Relaxed structures from a DFT study of MeSH adsorbed on β-Si3N4(0001) with 6.0 NH2 and 6.0 NH per nm²

They can include metastable forms and reference structures, such as a clean host or a free molecule. Learned potentials proposed many of the starting structures, and made any amorphous part.

A slab (CH49N69SSi45), relaxed in r2SCAN+rVV10 with the first 60 atoms held:
165
Lattice="13.1581 0 0 -6.5791 11.3953 0 0 0 30" pbc="T T F"
H 10.907 0.976 5
H 6.859 1.361 5
H 1.971 1.461 5
H 4.328 4.775 5
H 0.28 5.159 5
H 8.55 5.26 5
H -2.251 8.573 5
H 6.859 8.957 5
H 1.971 9.058 5
H 4.546 1.866 5.36
H -0.657 2.727 5.36
H 9.268 3.005 5.359
H -2.033 5.664 5.36
H 5.922 6.525 5.36
H 2.689 6.803 5.359
H 4.546 9.463 5.36
H -0.657 10.323 5.36
H -3.89 10.602 5.359
N 8.772 0 6.197
Si 10.487 0.212 6.197
Si 7.731 1.379 6.197
Si 1.52 2.207 6.197
N -0.203 2.392 6.197
N 4.609 2.426 6.197
N 8.752 2.779 6.197
N 2.193 3.798 6.197
Si 3.908 4.011 6.197
Si 1.152 5.177 6.197
Si 8.099 6.006 6.197
N -1.97 6.225 6.197
N 6.376 6.191 6.197
N 2.173 6.577 6.197
N -4.386 7.597 6.197
Si -2.672 7.809 6.197
Si 7.731 8.975 6.197
Si 1.52 9.804 6.197
N -0.203 9.989 6.197
N 4.609 10.023 6.197
N -4.406 10.375 6.197
N 4.386 0 7.649
N 10.985 1.02 7.649
N 1.97 1.372 7.649
N 6.782 1.406 7.649
Si 5.059 1.591 7.649
Si -1.152 2.42 7.649
Si 9.251 3.586 7.649
N -2.193 3.799 7.649
N 4.406 4.818 7.649
N 0.203 5.205 7.649
N 8.549 5.171 7.649
Si -1.52 5.389 7.649
Si 5.427 6.218 7.649
Si 2.672 7.384 7.649
N 4.386 7.597 7.649
N -2.173 8.617 7.649
N 1.97 8.969 7.649
N 6.782 9.003 7.649
Si 5.059 9.188 7.649
Si -1.152 10.017 7.649
Si -3.908 11.183 7.649
N 8.772 -0.001 9.131
Si 10.493 0.2 9.102
Si 7.738 1.39 9.101
Si 1.505 2.208 9.101
N -0.219 2.392 9.095
N 4.617 2.413 9.095
N 8.76 2.792 9.095
N 2.193 3.798 9.13
Si 3.913 3.999 9.102
Si 1.159 5.189 9.102
Si 8.085 6.006 9.102
N -1.961 6.212 9.095
N 6.36 6.19 9.095
N 2.181 6.591 9.095
N -4.386 7.597 9.132
Si -2.665 7.797 9.102
Si 7.738 8.987 9.102
Si 1.506 9.804 9.102
N -0.219 9.989 9.096
N 4.617 10.01 9.095
N -4.398 10.389 9.095
N 10.989 1.002 10.556
N 1.95 1.376 10.555
N 6.795 1.419 10.556
Si 5.075 1.588 10.556
Si -1.163 2.408 10.556
Si 9.247 3.602 10.556
N -2.193 3.799 10.648
N 4.411 4.802 10.556
N 0.216 5.218 10.557
N 8.531 5.175 10.557
Si -1.503 5.385 10.557
Si 5.416 6.207 10.556
Si 2.667 7.399 10.558
N 4.386 7.597 10.649
N -2.168 8.599 10.557
N 1.952 8.972 10.557
N 6.794 9.015 10.556
Si 5.074 9.183 10.556
Si -1.163 10.006 10.557
Si -3.914 11.2 10.557
N 4.385 0 10.653
N -0.159 2.417 11.938
N 4.562 2.453 11.937
N 8.756 2.724 11.937
N -2.016 6.25 11.939
N 6.421 6.218 11.938
N 2.175 6.522 11.94
N -0.157 10.018 11.939
N 4.563 10.049 11.939
N -4.407 10.318 11.935
Si 10.477 0.227 12.02
Si 7.726 1.363 12.017
Si 1.536 2.209 12.019
Si 3.898 4.027 12.021
Si 1.145 5.159 12.021
Si 8.115 6.005 12.02
Si -2.683 7.822 12.017
Si 7.722 8.957 12.019
Si 1.539 9.805 12.02
N 8.772 0 12.184
N 2.194 3.796 12.179
N 8.772 7.595 12.186
H 4.135 1.82 12.612
H 9.513 2.68 12.619
H -0.498 3.092 12.623
H -2.432 5.616 12.622
H 2.93 6.475 12.624
H 6.078 6.889 12.624
H 4.148 9.416 12.622
H -3.656 10.28 12.623
H -0.489 10.703 12.617
N 10.916 1.129 13.428
N 6.72 1.307 13.426
N 2.096 1.372 13.417
N 4.337 4.922 13.433
N 0.146 5.084 13.428
N 8.675 5.173 13.429
N -2.235 8.722 13.429
N 6.723 8.89 13.429
N 2.098 8.974 13.428
H 6.081 2.083 13.543
H -1.248 8.907 13.548
H 1.767 0.431 13.573
H 11.895 1.335 13.566
H 8.362 4.222 13.561
H 5.32 5.119 13.557
H -0.519 5.83 13.573
H 1.794 8.021 13.563
H 6.057 9.635 13.567
H 10.479 0.812 14.282
H 7.227 1.137 14.285
H 2.162 1.906 14.272
H 3.935 4.548 14.283
H 0.638 4.851 14.279
H 8.602 5.707 14.284
H -2.645 8.364 14.282
H 7.213 8.663 14.282
H 2.042 9.509 14.283
H 4.483 0.059 14.516
C 4.254 0.1 15.578
H -3.341 11.135 15.731
S 4.415 1.845 16.053
H -1.611 10.879 16.119
H 4.116 1.702 17.355

A slab (CH49N69SSi45), relaxed in r2SCAN+rVV10 with the first 60 atoms held:
165
Lattice="13.1581 0 0 -6.5791 11.3953 0 0 0 30" pbc="T T F"
H 10.907 0.976 5
H 6.859 1.361 5
H 1.971 1.461 5
H 4.328 4.775 5
H 0.28 5.159 5
H 8.55 5.26 5
H -2.251 8.573 5
H 6.859 8.957 5
H 1.971 9.058 5
H 4.546 1.866 5.36
H -0.657 2.727 5.36
H 9.268 3.005 5.359
H -2.033 5.664 5.36
H 5.922 6.525 5.36
H 2.689 6.803 5.359
H 4.546 9.463 5.36
H -0.657 10.323 5.36
H -3.89 10.602 5.359
N 8.772 0 6.197
Si 10.487 0.212 6.197
Si 7.731 1.379 6.197
Si 1.52 2.207 6.197
N -0.203 2.392 6.197
N 4.609 2.426 6.197
N 8.752 2.779 6.197
N 2.193 3.798 6.197
Si 3.908 4.011 6.197
Si 1.152 5.177 6.197
Si 8.099 6.006 6.197
N -1.97 6.225 6.197
N 6.376 6.191 6.197
N 2.173 6.577 6.197
N -4.386 7.597 6.197
Si -2.672 7.809 6.197
Si 7.731 8.975 6.197
Si 1.52 9.804 6.197
N -0.203 9.989 6.197
N 4.609 10.023 6.197
N -4.406 10.375 6.197
N 4.386 0 7.649
N 10.985 1.02 7.649
N 1.97 1.372 7.649
N 6.782 1.406 7.649
Si 5.059 1.591 7.649
Si -1.152 2.42 7.649
Si 9.251 3.586 7.649
N -2.193 3.799 7.649
N 4.406 4.818 7.649
N 0.203 5.205 7.649
N 8.549 5.171 7.649
Si -1.52 5.389 7.649
Si 5.427 6.218 7.649
Si 2.672 7.384 7.649
N 4.386 7.597 7.649
N -2.173 8.617 7.649
N 1.97 8.969 7.649
N 6.782 9.003 7.649
Si 5.059 9.188 7.649
Si -1.152 10.017 7.649
Si -3.908 11.183 7.649
N 8.771 0 9.132
Si 10.493 0.199 9.102
Si 7.738 1.391 9.101
Si 1.507 2.21 9.1
N -0.218 2.39 9.094
N 4.617 2.413 9.095
N 8.758 2.793 9.095
N 2.195 3.799 9.128
Si 3.915 4 9.102
Si 1.16 5.189 9.101
Si 8.086 6.007 9.102
N -1.962 6.212 9.091
N 6.36 6.191 9.095
N 2.182 6.592 9.096
N -4.386 7.597 9.128
Si -2.664 7.798 9.106
Si 7.738 8.985 9.102
Si 1.504 9.805 9.103
N -0.221 9.989 9.098
N 4.618 10.01 9.096
N -4.399 10.39 9.097
Si -1.503 5.38 10.548
N 10.989 1.001 10.557
N 1.955 1.383 10.556
N 6.794 1.42 10.556
Si 5.074 1.588 10.556
Si -1.165 2.407 10.553
Si 9.245 3.606 10.555
N 10.964 3.795 10.64
N 4.412 4.803 10.556
N 0.218 5.213 10.553
N 8.53 5.177 10.556
Si 5.42 6.208 10.558
Si 2.669 7.401 10.557
N -2.17 8.594 10.564
N 1.952 8.975 10.558
N 6.798 9.017 10.558
Si 5.078 9.185 10.558
Si -1.168 9.998 10.559
Si -3.913 11.203 10.554
N 4.385 0.001 10.658
N 4.388 7.598 10.651
N -0.162 2.421 11.937
N 4.56 2.456 11.938
N 8.753 2.729 11.938
N -2.011 6.241 11.921
N 6.427 6.215 11.939
N 2.171 6.527 11.938
N -0.153 10.028 11.938
N 4.565 10.05 11.94
N -4.419 10.332 11.937
Si 10.48 0.228 12.022
Si 7.73 1.365 12.011
Si 1.531 2.217 12.015
Si 3.895 4.032 12.019
Si 1.139 5.166 12.02
Si 8.123 6.01 12.024
Si -2.675 7.805 12.04
Si 7.725 8.957 12.023
Si 1.541 9.807 12.021
N 8.774 0.003 12.189
N 2.191 3.803 12.182
N -4.384 7.602 12.177
H 4.132 1.826 12.615
H 9.505 2.694 12.624
H -0.502 3.1 12.617
H -2.377 5.614 12.634
H 2.923 6.486 12.626
H 6.084 6.886 12.626
H 4.159 9.416 12.627
H -0.491 10.704 12.619
H -3.737 10.423 12.682
N 10.917 1.13 13.431
N 6.723 1.329 13.432
N 2.077 1.389 13.435
N 4.338 4.928 13.429
N 0.142 5.099 13.43
N 8.687 5.189 13.43
N 6.734 8.893 13.436
N 2.093 8.977 13.432
H 6.114 2.133 13.533
N -2.128 8.492 13.512
H -1.187 8.861 13.482
H 1.683 0.478 13.623
H 11.896 1.343 13.563
H 8.368 4.251 13.618
H 5.316 5.137 13.563
H -0.507 5.857 13.59
H 1.777 8.028 13.574
H 6.072 9.639 13.587
H -2.716 9.101 14.064
H 10.492 0.802 14.286
H 7.264 1.192 14.278
H 2.064 1.958 14.27
H 3.907 4.606 14.284
H 0.637 4.856 14.277
H 8.756 5.75 14.266
H 7.223 8.646 14.285
H 2.047 9.517 14.285
H 4.822 0.428 14.376
S -2.451 11.377 15.444
H -0.659 9.742 15.587
C -1.05 10.53 16.23
H -0.262 11.235 16.488
H -1.427 10.076 17.145

A slab (CH49N69SSi45), relaxed in r2SCAN+rVV10 with the first 60 atoms held:
165
Lattice="13.1581 0 0 -6.5791 11.3953 0 0 0 30" pbc="T T F"
H 10.907 0.976 5
H 6.859 1.361 5
H 1.971 1.461 5
H 4.328 4.775 5
H 0.28 5.159 5
H 8.55 5.26 5
H -2.251 8.573 5
H 6.859 8.957 5
H 1.971 9.058 5
H 4.546 1.866 5.36
H -0.657 2.727 5.36
H 9.268 3.005 5.359
H -2.033 5.664 5.36
H 5.922 6.525 5.36
H 2.689 6.803 5.359
H 4.546 9.463 5.36
H -0.657 10.323 5.36
H -3.89 10.602 5.359
N 8.772 0 6.197
Si 10.487 0.212 6.197
Si 7.731 1.379 6.197
Si 1.52 2.207 6.197
N -0.203 2.392 6.197
N 4.609 2.426 6.197
N 8.752 2.779 6.197
N 2.193 3.798 6.197
Si 3.908 4.011 6.197
Si 1.152 5.177 6.197
Si 8.099 6.006 6.197
N -1.97 6.225 6.197
N 6.376 6.191 6.197
N 2.173 6.577 6.197
N -4.386 7.597 6.197
Si -2.672 7.809 6.197
Si 7.731 8.975 6.197
Si 1.52 9.804 6.197
N -0.203 9.989 6.197
N 4.609 10.023 6.197
N -4.406 10.375 6.197
N 4.386 0 7.649
N 10.985 1.02 7.649
N 1.97 1.372 7.649
N 6.782 1.406 7.649
Si 5.059 1.591 7.649
Si -1.152 2.42 7.649
Si 9.251 3.586 7.649
N -2.193 3.799 7.649
N 4.406 4.818 7.649
N 0.203 5.205 7.649
N 8.549 5.171 7.649
Si -1.52 5.389 7.649
Si 5.427 6.218 7.649
Si 2.672 7.384 7.649
N 4.386 7.597 7.649
N -2.173 8.617 7.649
N 1.97 8.969 7.649
N 6.782 9.003 7.649
Si 5.059 9.188 7.649
Si -1.152 10.017 7.649
Si -3.908 11.183 7.649
N 8.772 0 9.132
Si 10.493 0.2 9.102
Si 7.738 1.39 9.102
Si 1.506 2.208 9.102
N -0.219 2.392 9.095
N 4.617 2.413 9.095
N 8.76 2.792 9.095
N 2.193 3.799 9.13
Si 3.914 3.999 9.102
Si 1.159 5.188 9.102
Si 8.085 6.006 9.102
N -1.963 6.211 9.095
N 6.361 6.19 9.095
N 2.18 6.59 9.095
N -4.386 7.597 9.132
Si -2.665 7.798 9.102
Si 7.738 8.987 9.102
Si 1.506 9.805 9.102
N -0.219 9.988 9.095
N 4.618 10.01 9.095
N -4.399 10.389 9.095
N 4.385 0 10.649
N 10.991 1.002 10.557
N 1.95 1.376 10.556
N 6.795 1.419 10.556
Si 5.075 1.588 10.557
Si -1.161 2.408 10.558
Si 9.246 3.601 10.557
N 4.412 4.801 10.556
N 0.214 5.219 10.556
N 8.531 5.174 10.557
Si -1.506 5.385 10.556
Si 5.416 6.206 10.556
Si 2.669 7.4 10.555
N 4.388 7.597 10.647
N -2.168 8.598 10.557
N 1.952 8.973 10.556
N 6.795 9.016 10.557
Si 5.076 9.183 10.556
Si -1.164 10.005 10.557
Si -3.913 11.199 10.557
N -2.193 3.798 10.651
N -0.155 2.422 11.941
N 4.566 2.454 11.939
N 8.754 2.723 11.938
N -2.021 6.248 11.939
N 6.42 6.214 11.94
N 2.181 6.523 11.937
N -0.159 10.016 11.939
N 4.56 10.047 11.938
N -4.405 10.319 11.938
Si 10.473 0.224 12.016
Si 7.722 1.362 12.02
Si 1.543 2.209 12.023
Si 3.899 4.026 12.02
Si 1.149 5.163 12.015
Si 8.114 6.006 12.02
Si -2.683 7.823 12.019
Si 7.723 8.959 12.02
Si 1.536 9.804 12.019
N 8.77 -0.001 12.184
N 2.194 3.8 12.175
N 8.771 7.595 12.185
H 4.143 1.822 12.618
H 9.508 2.682 12.623
H -0.49 3.105 12.619
H -2.447 5.615 12.616
H 2.941 6.471 12.615
H 6.078 6.887 12.625
H 4.139 9.414 12.617
H -3.649 10.278 12.621
H -0.497 10.695 12.62
N 10.925 1.126 13.424
N 6.722 1.292 13.428
N 2.115 1.385 13.423
N 4.324 4.923 13.435
N 0.153 5.12 13.435
N 8.677 5.173 13.428
N -2.241 8.723 13.428
N 6.721 8.889 13.427
N 2.099 8.973 13.427
H 11.912 1.317 13.527
H -0.525 5.869 13.504
H 1.822 0.431 13.577
H 6.05 2.033 13.562
H 8.357 4.224 13.561
H 5.302 5.121 13.591
H 1.795 8.018 13.554
H -1.261 8.929 13.557
H 6.049 9.632 13.557
H 10.525 0.775 14.283
H 7.216 1.078 14.283
H 2.128 1.932 14.275
H 3.869 4.597 14.278
H 0.711 5.074 14.28
H 8.607 5.709 14.281
H -2.665 8.393 14.283
H 7.215 8.678 14.283
H 2.024 9.503 14.283
H -0.621 3.117 15.071
H -0.014 1.549 15.637
C -0.205 2.582 15.924
S 1.342 3.441 16.323
H -0.904 2.631 16.755
H 1.703 2.69 17.376

A slab (CH49N69SSi45), relaxed in r2SCAN+rVV10 with the first 60 atoms held:
165
Lattice="13.1581 0 0 -6.5791 11.3953 0 0 0 30" pbc="T T F"
H 10.907 0.976 5
H 6.859 1.361 5
H 1.971 1.461 5
H 4.328 4.775 5
H 0.28 5.159 5
H 8.55 5.26 5
H -2.251 8.573 5
H 6.859 8.957 5
H 1.971 9.058 5
H 4.546 1.866 5.36
H -0.657 2.727 5.36
H 9.268 3.005 5.359
H -2.033 5.664 5.36
H 5.922 6.525 5.36
H 2.689 6.803 5.359
H 4.546 9.463 5.36
H -0.657 10.323 5.36
H -3.89 10.602 5.359
N 8.772 0 6.197
Si 10.487 0.212 6.197
Si 7.731 1.379 6.197
Si 1.52 2.207 6.197
N -0.203 2.392 6.197
N 4.609 2.426 6.197
N 8.752 2.779 6.197
N 2.193 3.798 6.197
Si 3.908 4.011 6.197
Si 1.152 5.177 6.197
Si 8.099 6.006 6.197
N -1.97 6.225 6.197
N 6.376 6.191 6.197
N 2.173 6.577 6.197
N -4.386 7.597 6.197
Si -2.672 7.809 6.197
Si 7.731 8.975 6.197
Si 1.52 9.804 6.197
N -0.203 9.989 6.197
N 4.609 10.023 6.197
N -4.406 10.375 6.197
N 4.386 0 7.649
N 10.985 1.02 7.649
N 1.97 1.372 7.649
N 6.782 1.406 7.649
Si 5.059 1.591 7.649
Si -1.152 2.42 7.649
Si 9.251 3.586 7.649
N -2.193 3.799 7.649
N 4.406 4.818 7.649
N 0.203 5.205 7.649
N 8.549 5.171 7.649
Si -1.52 5.389 7.649
Si 5.427 6.218 7.649
Si 2.672 7.384 7.649
N 4.386 7.597 7.649
N -2.173 8.617 7.649
N 1.97 8.969 7.649
N 6.782 9.003 7.649
Si 5.059 9.188 7.649
Si -1.152 10.017 7.649
Si -3.908 11.183 7.649
N 8.772 0 9.131
Si 10.493 0.2 9.102
Si 7.738 1.39 9.102
Si 1.506 2.208 9.101
N -0.219 2.392 9.095
N 4.616 2.413 9.095
N 8.759 2.792 9.095
N 2.192 3.798 9.133
Si 3.914 3.999 9.103
Si 1.159 5.189 9.103
Si 8.085 6.007 9.102
N -1.961 6.212 9.095
N 6.36 6.19 9.094
N 2.181 6.59 9.096
N -4.386 7.597 9.131
Si -2.665 7.797 9.102
Si 7.737 8.987 9.102
Si 1.506 9.804 9.103
N -0.219 9.988 9.095
N 4.618 10.011 9.095
N -4.398 10.389 9.094
N 10.99 1.004 10.556
N 1.951 1.373 10.557
N 6.794 1.419 10.555
Si 5.075 1.585 10.554
Si -1.167 2.411 10.555
Si 9.244 3.603 10.556
N -2.195 3.801 10.647
N 4.41 4.802 10.558
N 0.216 5.22 10.559
N 8.53 5.176 10.556
Si -1.504 5.387 10.557
Si 5.416 6.208 10.556
Si 2.668 7.4 10.558
N 4.387 7.598 10.648
N -2.167 8.598 10.557
N 1.951 8.972 10.557
N 6.796 9.02 10.557
Si 5.075 9.186 10.557
Si -1.162 10.004 10.556
Si -3.91 11.196 10.555
N -2.192 11.394 10.648
N -0.161 2.43 11.935
N 4.556 2.45 11.931
N 8.751 2.726 11.937
N -2.017 6.25 11.941
N 6.423 6.227 11.936
N 2.181 6.52 11.94
N -0.157 10.018 11.939
N 4.561 10.051 11.938
N -4.398 10.32 11.939
Si 10.474 0.229 12.019
Si 7.721 1.364 12.02
Si 1.533 2.212 12.012
Si 3.898 4.026 12.023
Si 1.146 5.162 12.022
Si 8.116 6.009 12.02
Si -2.68 7.824 12.021
Si 7.725 8.96 12.02
Si 1.537 9.806 12.02
N 8.77 0.001 12.182
N 2.192 3.796 12.187
N -4.385 7.598 12.184
H 4.183 1.819 12.636
H 9.503 2.687 12.623
H -0.497 3.115 12.613
H -2.438 5.617 12.621
H 2.933 6.474 12.627
H 6.085 6.906 12.617
H 4.142 9.418 12.62
H -3.634 10.259 12.612
H -0.499 10.693 12.621
N 10.914 1.133 13.425
N 6.723 1.301 13.431
N 2.039 1.357 13.442
N 4.356 4.919 13.431
N 0.145 5.094 13.431
N 8.675 5.176 13.428
N -2.242 8.731 13.426
N 6.724 8.894 13.426
N 2.1 8.975 13.427
H 1.73 0.391 13.473
H 5.342 5.136 13.494
H 11.892 1.346 13.555
H 6.102 2.082 13.596
H 8.354 4.228 13.565
H -0.527 5.838 13.554
H 1.794 8.022 13.561
H -1.264 8.937 13.565
H 6.049 9.634 13.557
H 10.483 0.817 14.282
H 7.224 1.067 14.277
H 1.73 1.843 14.275
H 4.055 4.468 14.287
H 0.655 4.917 14.286
H 8.608 5.713 14.281
H -2.682 8.421 14.281
H 7.211 8.676 14.283
H 2.037 9.508 14.283
H 3.876 1.397 14.847
H 2.567 3.463 15.846
S 4.458 1.934 15.942
C 2.965 2.751 16.57
H 2.199 2.026 16.839
H 3.257 3.297 17.465
